Relaxed point defects in TaMg2Au3O6 (C2/m)

Each is one defect in a periodic cell, named by the atoms that it adds and removes. Nearby atoms may have rearranged, and its site needn't be the most stable one. Unless it was free, the lattice is the bulk crystal's, which may come from another functional.

Mg in place of one O atom (Au18Mg13O35Ta6, charge -4), loosely relaxed in r2SCAN:
72
Lattice="-7.1798 0 6.1673 -5.3845 9.31 0.0015 -8.9735 0 -6.1628" pbc="T T T"
Ta -8.959 0.036 -6.051
O -9.844 1.556 -5.414
O -12.507 6.194 -5.36
Mg -11.31 8.954 -3.953
Au -7.57 2.662 -3.167
Au -12.399 0.083 -3.078
Au -12.576 3.273 -3.097
Au -9.847 4.417 -3.106
Au -8.378 0.046 -2.977
Au -10.264 1.823 -2.988
Au -12.52 6.936 -2.976
Au -15.293 7.209 -3.045
Au -9.8 7.029 -2.925
O -15.314 1.536 -1.138
O -4.434 4.635 -1.073
O -17.936 6.187 -1.105
O -1.757 0.004 -1.038
O -12.288 0.152 -1.047
O -4.504 1.512 -1.038
O -12.504 3.199 -1.018
O -7.182 3.169 -0.965
O -15.134 4.665 -1.043
O -7.166 6.153 -1.021
O -9.746 4.698 -0.855
O -7.043 0.034 -0.847
O -12.538 6.108 -0.816
O -9.824 7.901 -0.807
O -15.212 7.825 -0.669
O -9.978 1.556 -0.507
Mg -18.835 7.814 -0.355
Mg -13.507 1.606 -0.307
Ta -5.323 0.083 -0.063
Mg -2.681 1.574 -0.1
Mg -16.158 3.109 -0.143
Mg -5.348 3.114 -0.056
Mg -5.342 6.247 -0.078
Ta -8.004 4.639 -0.042
Ta -18.843 4.719 0.028
Ta -13.463 4.67 0.03
Mg -8.039 7.817 0.038
Mg -8.018 1.56 0.118
Mg -10.706 3.228 0.064
Mg -16.19 6.247 0.059
Mg -10.7 6.255 0.094
Mg -13.338 7.752 0.101
Ta -16.027 9.248 0.204
O -14.267 0.062 0.708
O -17.096 4.638 0.822
O -6.225 7.826 0.811
O -14.247 3.093 0.887
O -17.283 7.948 0.92
O -6.163 1.594 1.043
O -3.545 3.217 0.995
O -6.255 4.663 1.001
O -8.832 6.189 1.044
O -3.574 0.097 1.081
O -8.802 3.214 1.097
O -11.704 4.631 1.08
O -14.36 6.075 1.099
O -11.557 7.809 1.076
O -14.233 9.255 1.148
Au -11.456 1.589 2.434
Au -6.237 1.572 3.037
Au -6.192 4.54 3.05
Au -8.908 6.217 3.046
Au -8.979 3.132 3.084
Au -11.696 4.574 3.091
Au -14.338 6.093 3.122
Au -11.627 7.802 3.061
Au -14.352 9.258 3.148
O -9.08 3.191 5.069
O -11.713 7.855 5.05

Mg in place of one O atom (Au18Mg13O35Ta6, charge -1, atomic moments summing to 0.8 μB), loosely relaxed in r2SCAN:
72
Lattice="-7.1798 0 6.1673 -5.3845 9.31 0.0015 -8.9735 0 -6.1628" pbc="T T T"
O -9.829 1.505 -5.431
O -12.519 6.168 -5.157
O -12.737 9.241 -5.074
Mg -7.309 0.029 -3.094
Au -10.59 1.101 -3.136
Au -12.536 3.08 -3.052
Au -15.196 4.724 -3.14
Au -9.891 4.706 -3.095
Au -12.556 6.209 -3.11
Au -9.887 7.635 -3.074
Au -15.239 7.737 -3.09
Au -8.431 2.416 -2.712
O -15.238 1.464 -1.115
O -15.18 4.726 -1.105
O -4.378 4.682 -1.056
O -12.563 6.14 -1.079
O -7.16 6.17 -1.062
O -9.885 7.76 -1.057
O -12.416 9.232 -1.142
O -7.092 9.196 -1.102
O -4.477 1.504 -1.035
O -9.748 4.722 -1.021
O -17.965 6.166 -1.011
O -15.239 7.8 -0.971
O -12.485 3.129 -0.946
O -7.128 3.213 -0.929
O -12.417 0.097 -0.61
O -10.033 1.535 -0.465
Ta -5.314 0.051 -0.124
Mg -2.685 1.519 -0.083
Mg -13.55 1.584 -0.051
Mg -16.174 3.103 -0.136
Mg -5.338 6.24 -0.056
Mg -5.331 3.104 -0.038
Mg -10.697 3.263 0.042
Ta -13.47 4.634 -0.036
Ta -18.834 4.661 0.008
Ta -7.98 4.666 -0.047
Mg -16.13 6.157 -0.007
Mg -10.711 6.238 0.021
Mg -13.323 7.713 -0.041
Mg -8.059 7.741 -0.02
Mg -8.043 1.543 0.083
Mg -18.824 7.775 0.054
Ta -16.047 9.194 0.138
O -14.432 3.238 0.807
O -9.021 9.263 0.892
O -6.207 1.483 0.973
O -3.539 3.191 1.011
O -17.113 4.63 0.995
O -11.719 4.726 1.007
O -6.254 4.718 0.99
O -14.27 6.115 1.006
O -8.866 6.162 1.029
O -11.552 7.807 0.998
O -6.223 7.801 0.984
O -14.176 9.141 1.033
O -8.855 3.26 1.056
O -16.983 7.622 1.076
Au -13.136 2.371 2.584
Au -11.008 1.055 2.66
Au -6.204 1.534 3.016
Au -11.612 7.725 3.042
Au -14.102 9.125 3.047
Au -8.955 3.172 3.072
Au -11.633 4.719 3.063
Au -14.31 6.138 3.054
Au -8.922 6.224 3.085
Au -9.248 9.102 3.162
O -9.033 3.2 5.098
O -11.639 7.802 5.087
Ta -7.174 0.01 6.148

Mg in place of one Au atom (Au17Mg13O36Ta6, charge +1), relaxed in r2SCAN:
72
Lattice="-7.1798 0 6.1673 -5.3845 9.31 0.0015 -8.9735 0 -6.1628" pbc="T T T"
Ta -8.986 0.017 -6.147
O -9.821 1.466 -5.052
O -12.52 6.133 -5.146
Au -12.535 0.017 -3.083
Au -7.205 0.024 -3.081
Mg -9.878 1.622 -3.084
Au -12.537 3.09 -3.085
Au -7.207 3.096 -3.083
Au -15.25 4.644 -3.076
Au -9.868 4.624 -3.084
Au -12.558 6.198 -3.084
Au -15.256 7.804 -3.081
Au -9.877 7.773 -3.094
O -9.921 1.471 -1.113
O -12.492 0.005 -1.032
O -7.108 0.005 -1.026
O -1.717 0.005 -1.012
O -15.301 1.493 -1.002
O -4.52 1.489 -1.017
O -12.6 3.159 -1.027
O -7.226 3.159 -1.029
O -9.793 4.644 -1.032
O -4.419 4.648 -1.02
O -15.183 4.65 -1.014
O -17.975 6.145 -1.012
O -12.605 6.145 -1.019
O -7.22 6.138 -1.015
O -15.288 7.817 -1.027
O -9.913 7.82 -1.026
Ta -10.756 0.018 -0.02
Mg -13.46 1.548 0.002
Mg -2.685 1.548 0.005
Mg -8.085 1.55 -0.012
Mg -16.157 3.094 0.014
Mg -10.765 3.093 -0.014
Mg -5.383 3.094 -0.002
Ta -13.46 4.657 0.003
Ta -8.073 4.656 0.023
Mg -16.15 6.209 0.01
Mg -10.771 6.204 -0.009
Mg -5.381 6.212 0
Mg -18.845 7.761 0.009
Mg -13.461 7.758 0.003
Mg -8.079 7.756 -0.009
Ta -10.769 9.309 0.004
O -14.431 0.002 1.035
O -9.051 0.004 1.007
O -11.622 1.493 1.006
O -6.248 1.49 1.017
O -8.944 3.15 1.005
O -14.325 3.158 1.027
O -3.538 3.157 1.025
O -17.128 4.641 1.033
O -11.738 4.643 1.012
O -6.351 4.644 1.02
O -14.32 6.146 1.02
O -8.946 6.147 1.013
O -17.007 7.828 1.009
O -11.626 7.817 1.02
O -6.249 7.814 1.026
O -9.042 9.307 1.026
Au -8.973 0.004 3.081
Au -11.656 1.549 3.08
Au -6.284 1.549 3.087
Au -8.973 3.098 3.081
Au -11.669 4.647 3.078
Au -14.353 6.206 3.088
Au -8.974 6.198 3.082
Au -11.664 7.774 3.092
O -9.002 3.147 5.158
O -11.703 7.827 5.163
Ta -9.874 4.655 6.138

Ta in place of one O atom (Au18Mg12O35Ta7, charge +1), loosely relaxed in r2SCAN:
72
Lattice="-7.1798 0 6.1673 -5.3845 9.31 0.0015 -8.9735 0 -6.1628" pbc="T T T"
Ta -14.42 9.286 -6.07
O -9.836 1.579 -5.149
O -12.537 6.089 -5.132
Au -12.594 9.287 -3.985
Au -9.803 1.77 -3.171
Au -15.205 7.503 -3.159
Au -7.187 3.187 -3.062
Au -9.881 4.676 -3.058
Au -12.574 6.155 -3.078
Au -12.603 3.121 -3.028
Au -10.037 7.566 -2.901
Ta -10.611 0 -1.245
O -7.072 0.013 -1.094
O -9.926 1.819 -1.146
O -15.313 7.495 -1.13
O -12.605 3.179 -0.972
O -7.207 3.202 -1.012
O -15.2 4.591 -1.001
O -4.446 4.641 -0.991
O -9.826 4.742 -0.996
O -17.991 6.121 -0.973
O -12.6 6.135 -1.019
O -7.244 6.172 -0.983
O -17.935 9.305 -0.999
O -15.239 1.404 -0.901
O -4.561 1.542 -0.889
O -9.946 7.799 -0.885
O -7.125 9.3 -0.721
Mg -8.083 1.608 -0.082
Mg -13.466 7.74 -0.084
Ta -5.53 0.016 -0.014
Mg -13.437 1.613 0.039
Mg -16.151 3.078 -0.006
Mg -10.785 3.213 0.033
Ta -2.708 4.593 -0.01
Ta -13.489 4.686 0.029
Ta -8.096 4.686 0.005
Mg -16.183 6.112 0.046
Mg -5.384 6.177 0.002
Mg -18.828 7.676 0.038
Mg -2.751 1.533 0.124
Mg -5.425 3.106 0.116
Mg -10.8 6.239 0.112
Mg -8.139 7.758 0.125
O -9.223 0.014 0.343
O -8.956 3.175 1.002
O -17.147 4.607 1.049
O -14.351 6.168 1.015
O -6.245 7.694 1.021
O -6.339 1.495 1.072
O -14.332 3.198 1.052
O -3.576 3.174 1.082
O -6.386 4.646 1.053
O -11.774 4.705 1.066
O -8.967 6.125 1.088
O -11.729 7.837 1.072
O -9.122 9.307 1.08
O -11.676 1.699 1.164
O -17.066 7.632 1.163
Ta -10.816 0.009 1.472
Au -8.991 3.019 3.081
Au -6.321 4.564 3.106
Au -11.694 4.727 3.122
Au -9.01 6.15 3.135
Au -14.376 6.307 3.105
Au -9.161 9.305 3.097
Au -9 0.003 3.222
Au -6.351 1.5 3.161
Au -11.741 7.806 3.152
Au -11.803 1.792 3.263
O -9.037 3.119 5.169
O -11.663 7.867 5.252

Ta in place of one O atom (Au18Mg12O35Ta7, charge +3), loosely relaxed in r2SCAN:
72
Lattice="-7.1798 0 6.1673 -5.3845 9.31 0.0015 -8.9735 0 -6.1628" pbc="T T T"
O -9.817 1.383 -5.186
O -12.469 6.187 -5.149
Au -15.196 7.729 -3.17
Au -12.56 0.044 -3.102
Au -9.87 1.508 -3.112
Au -7.147 3.098 -3.085
Au -9.869 4.402 -3.086
Au -15.224 4.645 -3.091
Au -12.52 6.211 -3.082
Au -12.566 3.12 -3.022
Au -7.266 0 -2.936
Au -9.732 7.045 -2.784
O -1.918 0.02 -1.16
O -12.556 0.07 -1.066
O -15.188 7.622 -1.128
O -15.281 1.463 -0.96
O -9.937 1.653 -1.01
O -7.224 3.174 -1.02
O -15.16 4.596 -1.033
O -9.792 4.685 -1.023
O -4.417 4.703 -0.996
O -17.956 6.076 -1.044
O -12.593 6.155 -1.015
O -7.197 6.229 -1.004
O -7.226 0.038 -0.907
O -4.61 1.513 -0.948
O -12.518 3.135 -0.935
O -9.976 7.869 -0.824
Ta -16.067 9.249 -0.54
Mg -18.843 7.682 -0.207
Mg -13.502 1.62 -0.064
Ta -5.42 0.102 0.004
Mg -2.81 1.597 0.021
Mg -16.151 3.08 0.036
Mg -5.415 3.124 0.029
Ta -2.704 4.633 0.014
Ta -13.453 4.672 -0.025
Ta -8.048 4.686 -0.048
Mg -16.132 6.099 -0.019
Mg -8.114 1.607 0.102
Mg -10.722 3.234 0.078
Mg -5.367 6.232 0.061
Mg -10.797 6.28 0.136
Mg -13.457 7.738 0.084
Mg -8.174 7.765 0.117
O -16.946 7.786 0.758
O -14.643 9.296 0.886
O -3.663 0.059 1.05
O -14.323 3.167 1.015
O -17.118 4.584 1.03
O -6.351 4.7 1.019
O -14.331 6.116 1.038
O -8.929 6.136 1.037
O -6.224 7.919 0.958
O -6.319 1.54 1.107
O -8.888 3.24 1.052
O -3.577 3.201 1.069
O -11.762 4.755 1.065
O -11.71 7.87 1.11
O -19.213 9.299 1.203
Ta -17.446 9.127 1.989
Au -11.5 2.165 2.602
Au -9.262 0.013 2.927
Au -6.322 1.538 3.135
Au -8.906 3.164 3.121
Au -11.681 4.848 3.123
Au -14.312 6.192 3.095
Au -8.932 6.173 3.075
Au -11.719 7.847 3.125
O -9.021 3.126 5.18
O -11.693 7.856 5.193
Ta -7.435 0.009 5.87

Ta in place of one O atom (Au18Mg12O35Ta7, charge +5), loosely relaxed in r2SCAN:
72
Lattice="-7.1798 0 6.1673 -5.3845 9.31 0.0015 -8.9735 0 -6.1628" pbc="T T T"
O -9.866 1.397 -5.23
O -12.464 6.163 -5.14
Au -12.706 9.285 -3.649
Au -9.835 1.491 -3.193
Au -15.22 7.762 -3.183
Au -12.554 3.146 -3.065
Au -7.086 3.061 -3.088
Au -9.853 4.41 -3.097
Au -15.24 4.641 -3.071
Au -12.505 6.228 -3.083
Au -9.703 7.054 -2.753
O -1.936 0.005 -1.185
O -9.876 1.62 -1.129
O -15.268 7.666 -1.124
O -7.144 0.003 -0.969
O -12.525 3.184 -1.014
O -7.188 3.179 -1.028
O -15.161 4.593 -1.022
O -9.789 4.649 -1.038
O -4.41 4.721 -1.005
O -17.916 6.113 -1.012
O -12.591 6.147 -1.029
O -7.218 6.193 -1.027
O -17.971 9.305 -1.046
O -15.265 1.436 -0.94
O -4.628 1.492 -0.873
O -9.989 7.866 -0.873
Ta -16.067 9.3 -0.547
Mg -13.457 1.646 -0.153
Mg -18.841 7.654 -0.145
Mg -8.076 1.586 -0.007
Mg -16.137 3.071 0.035
Mg -10.741 3.17 0.028
Ta -13.449 4.667 -0.019
Ta -8.056 4.672 -0.045
Mg -16.128 6.108 -0.01
Mg -13.464 7.739 0
Ta -5.546 0.017 0.07
Mg -2.812 1.555 0.098
Mg -5.426 3.128 0.12
Mg -10.795 6.218 0.104
Mg -5.373 6.22 0.071
Mg -8.196 7.748 0.113
O -11.672 1.298 0.917
O -6.266 7.9 0.945
O -17.05 8.025 0.932
O -14.632 9.306 0.852
O -14.266 3.137 1.017
O -8.929 3.168 1.013
O -3.559 3.203 1.049
O -17.11 4.583 1.026
O -6.376 4.694 1.046
O -14.338 6.14 1.019
O -8.947 6.105 1.042
O -3.697 0.001 1.065
O -6.332 1.529 1.125
O -11.752 4.682 1.056
O -11.722 7.806 1.125
Ta -12.018 0.009 2.266
Au -9.233 0.004 2.901
Au -3.632 0.011 3.071
Au -8.875 3.154 3.058
Au -11.677 4.901 3.1
Au -14.311 6.189 3.073
Au -8.923 6.181 3.09
Au -6.325 1.515 3.154
Au -11.71 7.825 3.151
Au -11.38 2.256 3.413
O -9.018 3.132 5.127
O -11.679 7.855 5.222
Ta -12.838 9.301 5.861
Ta -9.866 4.627 6.153

Ta in place of one O atom (Au18Mg12O35Ta7, charge -1), loosely relaxed in r2SCAN:
72
Lattice="-7.1798 0 6.1673 -5.3845 9.31 0.0015 -8.9735 0 -6.1628" pbc="T T T"
Ta -14.416 9.3 -6.011
O -9.839 1.659 -5.192
O -12.556 6.095 -5.14
Au -12.448 9.307 -4.072
Au -9.758 1.675 -3.222
Au -15.155 7.662 -3.207
Au -9.88 4.735 -3.091
Au -12.639 6.129 -3.058
Au -12.595 3.138 -3.002
Au -7.255 3.252 -3.045
Au -10.307 7.624 -2.966
O -9.774 1.702 -1.249
O -15.164 7.638 -1.237
O -12.733 0.006 -1.093
Ta -10.756 0.016 -1.008
O -12.638 3.217 -0.967
O -7.191 3.158 -0.983
O -15.182 4.641 -1.024
O -4.452 4.622 -0.973
O -9.84 4.719 -1.013
O -18.008 6.129 -0.988
O -7.266 6.14 -0.98
O -12.61 6.151 -0.981
O -7.079 0.004 -0.943
O -15.252 1.421 -0.88
O -4.551 1.512 -0.684
O -9.933 7.788 -0.684
O -7.132 9.298 -0.653
Mg -16.154 3.123 -0.06
Mg -10.764 3.134 -0.075
Mg -16.151 6.206 -0.071
Mg -8.079 1.539 -0.004
Mg -13.422 1.615 0.048
Ta -8.108 4.641 -0.016
Ta -2.702 4.604 0.007
Mg -5.39 6.162 -0.024
Mg -18.805 7.704 0.05
Mg -13.467 7.799 -0.012
Ta -10.842 9.306 0.039
Mg -2.742 1.54 0.14
Ta -13.48 4.714 0.089
Mg -5.42 3.072 0.181
Mg -10.799 6.226 0.16
Mg -8.129 7.732 0.151
O -9.332 0.016 0.515
O -11.437 1.31 0.494
O -16.818 8.035 0.506
O -8.985 3.134 0.958
O -14.371 3.232 1.046
O -6.395 4.633 1.05
O -17.112 4.69 1.003
O -14.384 6.212 0.99
O -6.252 7.643 0.985
O -3.536 3.206 1.124
O -11.75 4.637 1.056
O -8.949 6.044 1.116
O -9.017 9.295 1.145
O -6.357 1.5 1.176
O -11.744 7.783 1.171
Ta -10.834 0.02 1.858
Au -9.191 2.856 3.051
Au -11.698 4.618 3.132
Au -6.328 4.614 3.094
Au -9.014 6.1 3.14
Au -14.501 6.405 3.099
Au -9.118 9.307 3.092
Au -6.326 1.536 3.215
Au -12.131 1.724 3.204
Au -11.7 7.753 3.209
Au -14.132 9.285 3.249
O -9.069 3.143 5.163
O -11.672 7.881 5.28

Ta in place of one O atom (Au18Mg12O35Ta7, charge -3), loosely relaxed in r2SCAN:
72
Lattice="-7.1798 0 6.1673 -5.3845 9.31 0.0015 -8.9735 0 -6.1628" pbc="T T T"
Ta -11.717 4.701 -6.114
Ta -14.375 9.305 -5.848
O -9.871 1.606 -5.107
O -12.576 6.113 -5.134
Au -12.407 0.165 -3.134
Au -6.607 2.097 -3.112
Au -12.545 3.211 -3.082
Au -15.22 4.684 -3.111
Au -9.866 4.691 -3.092
Au -12.439 6.397 -3.066
Au -15.61 7.53 -2.965
Au -9.34 7.451 -3.037
Au -13.519 9.123 -3.046
Au -9.937 1.828 -2.946
O -12.302 0.327 -1.14
O -15.221 4.774 -1.064
O -18.057 6.078 -1.127
O -15.419 1.5 -0.98
O -7.212 3.148 -0.988
O -12.495 3.245 -1.021
O -4.438 4.644 -1.008
O -9.786 4.694 -1.016
O -7.165 6.145 -1.028
O -12.588 6.223 -0.995
O -7.08 0.014 -0.863
O -1.642 0.017 -0.89
O -4.51 1.488 -0.932
O -9.965 1.606 -0.777
O -15.316 7.837 -0.803
O -9.926 7.84 -0.773
Mg -18.822 7.921 -0.792
Mg -13.532 1.671 -0.284
Ta -8.017 4.621 -0.112
Ta -5.367 0.049 -0.016
Mg -2.691 1.561 -0.03
Mg -16.189 3.142 -0.049
Mg -5.376 3.077 0.015
Mg -10.725 3.243 0.046
Ta -13.499 4.69 0.003
Mg -5.385 6.216 0.003
Mg -8.09 7.782 0.032
Mg -8.031 1.564 0.104
Mg -16.218 6.259 0.05
Mg -10.773 6.263 0.084
Mg -13.414 7.795 0.08
Ta -10.732 0.044 0.188
O -17.43 7.85 0.621
O -19.577 9.249 0.552
O -14.363 3.235 0.817
O -3.581 0.047 1.048
O -3.551 3.176 1.023
O -17.129 4.69 0.985
O -11.748 4.694 1.016
O -6.326 4.663 1.005
O -14.291 6.148 1.049
O -8.906 6.112 0.989
O -6.311 7.726 1
O -8.899 0.015 1.066
O -6.216 1.559 1.124
O -8.865 3.242 1.067
O -11.634 7.803 1.134
Ta -18.264 9.017 2.018
Au -11.163 1.672 2.503
Au -9.04 6.114 2.998
Au -8.907 3.171 3.116
Au -11.706 4.549 3.093
Au -14.196 6.055 3.096
Au -11.738 7.795 3.134
Au -6.316 1.548 3.151
Au -14.31 9.307 3.19
O -9.036 3.187 5.156
O -11.826 7.803 5.161

Ta in place of one O atom (Au18Mg12O35Ta7, charge +2, atomic moments summing to 0.8 μB), loosely relaxed in r2SCAN:
72
Lattice="-7.1798 0 6.1673 -5.3845 9.31 0.0015 -8.9735 0 -6.1628" pbc="T T T"
Ta -11.676 4.636 -6.111
O -9.814 1.394 -5.172
O -12.473 6.199 -5.159
Au -15.182 7.721 -3.17
Au -9.862 1.534 -3.1
Au -7.154 3.097 -3.08
Au -9.871 4.461 -3.054
Au -15.223 4.637 -3.084
Au -12.493 6.227 -3.078
Au -7.255 0.003 -2.953
Au -12.562 3.134 -3.009
Au -9.672 7.105 -2.839
O -1.897 0.02 -1.147
O -12.581 0.124 -1.093
O -17.973 6.043 -1.058
O -15.165 7.613 -1.141
O -15.295 1.473 -0.961
O -9.934 1.688 -0.998
O -7.221 3.162 -1.01
O -15.16 4.595 -1.023
O -9.801 4.688 -0.99
O -4.415 4.688 -0.98
O -12.588 6.15 -1.005
O -7.187 6.216 -0.984
O -7.208 0.04 -0.924
O -4.602 1.512 -0.942
O -12.514 3.144 -0.922
O -9.973 7.846 -0.761
Ta -16.074 9.263 -0.59
Mg -18.853 7.682 -0.267
Mg -13.517 1.633 -0.073
Ta -5.411 0.081 -0.008
Mg -2.801 1.597 0.018
Mg -16.156 3.088 0.043
Mg -5.415 3.112 0.042
Ta -13.45 4.68 -0.012
Ta -8.05 4.677 -0.049
Mg -16.13 6.11 -0.028
Mg -8.116 1.59 0.113
Mg -10.726 3.223 0.117
Mg -5.369 6.222 0.065
Mg -13.466 7.74 0.071
Mg -8.168 7.76 0.123
Mg -10.797 6.273 0.153
O -16.993 7.802 0.608
O -14.63 9.271 0.846
O -3.64 0.068 1.043
O -14.331 3.164 1.018
O -17.116 4.595 1.045
O -6.348 4.688 1.028
O -14.328 6.113 1.039
O -8.918 6.127 1.048
O -6.226 7.908 0.965
O -6.316 1.528 1.109
O -8.88 3.231 1.067
O -3.58 3.189 1.078
O -11.76 4.75 1.084
O -11.732 7.868 1.112
O -19.258 9.293 1.173
Ta -17.462 9.113 1.918
Au -11.51 2.15 2.644
Au -14.658 9.303 2.908
Au -3.585 0.071 3.045
Au -6.328 1.539 3.133
Au -8.915 3.146 3.135
Au -11.677 4.829 3.142
Au -14.292 6.181 3.108
Au -8.932 6.161 3.074
Au -11.742 7.853 3.119
O -9.023 3.127 5.194
O -11.71 7.85 5.184
Ta -7.429 0.01 5.894

Ta in place of one O atom (Au18Mg12O35Ta7, charge +4, atomic moments summing to 0.8 μB), loosely relaxed in r2SCAN:
72
Lattice="-7.1798 0 6.1673 -5.3845 9.31 0.0015 -8.9735 0 -6.1628" pbc="T T T"
O -9.832 1.386 -5.198
O -12.463 6.189 -5.146
Au -15.217 7.722 -3.189
Au -12.566 0.069 -3.074
Au -9.883 1.507 -3.132
Au -7.144 3.107 -3.084
Au -9.86 4.4 -3.107
Au -15.222 4.653 -3.094
Au -12.51 6.205 -3.084
Au -12.57 3.125 -3.037
Au -7.336 0.021 -2.914
Au -9.703 6.973 -2.693
O -1.929 0.014 -1.168
O -15.183 7.627 -1.143
O -12.505 0.098 -1.021
O -15.282 1.457 -0.959
O -4.621 1.496 -0.975
O -9.924 1.637 -1.032
O -7.221 3.184 -1.022
O -15.16 4.605 -1.038
O -9.769 4.694 -1.041
O -4.407 4.708 -1.014
O -17.941 6.107 -1.028
O -12.58 6.147 -1.018
O -7.202 6.221 -1.016
O -7.222 0.035 -0.896
O -12.529 3.128 -0.95
O -9.979 7.879 -0.82
Ta -16.011 9.231 -0.537
Mg -18.844 7.701 -0.199
Ta -5.418 0.118 0.042
Mg -13.514 1.616 -0.046
Mg -2.811 1.6 0.004
Mg -16.155 3.08 0.022
Mg -5.408 3.134 0.007
Mg -10.714 3.252 0.012
Ta -2.703 4.638 0.001
Ta -13.456 4.662 -0.035
Ta -8.037 4.694 -0.031
Mg -16.133 6.102 -0.004
Mg -5.36 6.236 0.047
Mg -8.104 1.618 0.099
Mg -13.432 7.726 0.091
Mg -8.176 7.767 0.125
Mg -10.797 6.276 0.154
O -16.94 7.866 0.793
O -6.239 7.913 0.948
O -14.626 9.298 0.883
O -14.321 3.167 1.019
O -8.911 3.234 1.04
O -17.118 4.582 1.016
O -6.341 4.703 1.019
O -14.331 6.119 1.029
O -8.93 6.137 1.044
O -3.67 0.064 1.068
O -6.314 1.559 1.107
O -3.574 3.205 1.054
O -11.757 4.727 1.055
O -11.702 7.866 1.118
O -19.245 9.281 1.23
Ta -17.55 9.048 2.14
Au -11.488 2.135 2.525
Au -14.654 9.301 2.925
Au -6.324 1.548 3.138
Au -8.926 3.168 3.101
Au -11.671 4.81 3.106
Au -14.296 6.19 3.084
Au -8.933 6.188 3.086
Au -11.712 7.847 3.131
O -9.03 3.132 5.155
O -11.689 7.865 5.194
Ta -7.447 0.007 5.864

Ta in place of one O atom (Au18Mg12O35Ta7, charge -2, atomic moments summing to 0.7 μB), loosely relaxed in r2SCAN:
72
Lattice="-7.1798 0 6.1673 -5.3845 9.31 0.0015 -8.9735 0 -6.1628" pbc="T T T"
Ta -11.718 4.7 -6.118
Ta -14.364 9.307 -5.853
O -9.864 1.598 -5.108
O -12.57 6.114 -5.123
Au -12.43 0.207 -3.139
Au -6.584 2.089 -3.076
Au -12.544 3.225 -3.087
Au -15.225 4.678 -3.102
Au -9.856 4.677 -3.097
Au -12.46 6.361 -3.059
Au -9.918 1.827 -2.97
Au -9.378 7.425 -3.018
Au -15.595 7.543 -2.983
Au -13.482 9.126 -3.047
O -12.294 0.342 -1.147
O -15.211 4.765 -1.057
O -18.05 6.087 -1.121
O -15.435 1.487 -0.986
O -7.209 3.151 -0.991
O -12.492 3.251 -1.026
O -9.775 4.704 -1.026
O -4.437 4.655 -1.006
O -12.59 6.21 -0.993
O -7.161 6.156 -1.017
O -1.648 0.012 -0.885
O -4.514 1.478 -0.934
O -15.3 7.806 -0.854
O -7.098 0.008 -0.841
O -9.947 1.61 -0.807
O -9.928 7.843 -0.756
Mg -18.818 7.923 -0.788
Mg -13.557 1.694 -0.328
Ta -8.009 4.626 -0.109
Ta -5.373 0.049 -0.01
Mg -2.694 1.561 -0.028
Mg -16.191 3.142 -0.05
Mg -5.374 3.078 0.015
Mg -10.719 3.259 0.017
Ta -13.497 4.685 0.024
Mg -5.385 6.217 0.022
Ta -10.703 0.036 0.103
Mg -8.025 1.57 0.114
Mg -16.214 6.246 0.053
Mg -10.771 6.263 0.093
Mg -13.405 7.775 0.088
Mg -8.095 7.779 0.051
O -17.395 7.88 0.611
O -19.544 9.276 0.559
O -14.357 3.216 0.821
O -3.548 3.176 1.02
O -17.131 4.686 0.989
O -11.744 4.689 1.022
O -6.328 4.66 1.015
O -8.906 6.104 1.001
O -6.316 7.732 1.037
O -3.584 0.049 1.059
O -6.221 1.56 1.128
O -8.877 3.235 1.059
O -14.299 6.151 1.056
O -14.343 9.305 1.074
O -11.641 7.801 1.151
Ta -18.255 9.008 2.032
Au -11.177 1.689 2.424
Au -9.04 6.114 3.007
Au -6.333 1.546 3.149
Au -8.928 3.166 3.107
Au -11.71 4.557 3.097
Au -14.198 6.069 3.106
Au -11.74 7.797 3.148
Au -14.33 9.301 3.198
O -9.04 3.186 5.148
O -11.831 7.817 5.18

Ta in place of one Mg atom (Au18Mg11O36Ta7, charge +3), loosely relaxed in r2SCAN:
72
Lattice="-7.1798 0 6.1673 -5.3845 9.31 0.0015 -8.9735 0 -6.1628" pbc="T T T"
O -9.782 1.578 -5.158
O -12.541 6.18 -5.156
Au -7.191 0.027 -3.101
Au -9.872 1.552 -3.055
Au -12.569 3.095 -3.081
Au -7.191 3.107 -3.067
Au -9.878 4.653 -3.053
Au -12.558 6.233 -3.09
Au -9.879 7.764 -3.086
Au -15.262 7.758 -3.042
O -12.476 -0.001 -1.024
O -7.112 0.001 -1.037
O -1.696 0.032 -0.987
O -9.913 1.479 -1.005
O -4.518 1.501 -1.02
O -15.335 1.566 -1.013
O -12.644 3.166 -1.004
O -7.211 3.163 -1.014
O -15.237 4.585 -1.011
O -4.405 4.642 -1.027
O -9.82 4.669 -0.998
O -17.966 6.105 -0.987
O -12.607 6.16 -1.028
O -7.226 6.16 -1.022
O -15.286 7.817 -0.988
O -9.9 7.812 -1.029
Ta -10.757 0.007 0.037
Mg -13.409 1.526 -0.01
Mg -8.074 1.547 -0.004
Mg -2.745 1.516 0.006
Ta -16.151 3.097 -0.023
Mg -10.752 3.086 -0.014
Mg -5.404 3.073 0.008
Ta -13.347 4.724 -0.002
Ta -8.084 4.651 -0.005
Ta -2.799 4.719 0.022
Mg -10.721 6.232 0.014
Mg -5.431 6.178 -0.026
Mg -16.152 6.261 0.013
Mg -8.106 7.75 -0.001
Mg -18.812 7.78 -0.024
Mg -13.467 7.787 0.021
Ta -5.386 9.172 0.015
Ta -10.78 9.302 -0.032
O -14.442 0.032 0.986
O -9.046 0.001 1.044
O -11.637 1.509 1.021
O -6.244 1.473 1.002
O -14.42 3.154 0.996
O -8.937 3.157 1
O -3.512 3.16 1.004
O -17.07 4.568 1.011
O -11.736 4.643 1.027
O -6.336 4.652 0.994
O -14.338 6.109 1.003
O -8.918 6.139 1.037
O -17.033 7.81 1.023
O -11.631 7.804 0.997
O -6.244 7.804 1.043
O -9.056 9.297 1.017
Au -6.281 1.546 3.049
Au -6.271 4.655 3.047
Au -8.962 0.017 3.107
Au -11.666 1.552 3.085
Au -8.973 3.091 3.052
Au -11.66 4.634 3.083
Au -14.374 6.194 3.079
Au -8.944 6.177 3.101
Au -11.662 7.75 3.051
Au -8.972 9.301 3.078
O -11.705 7.808 5.13
O -8.925 3.155 5.16
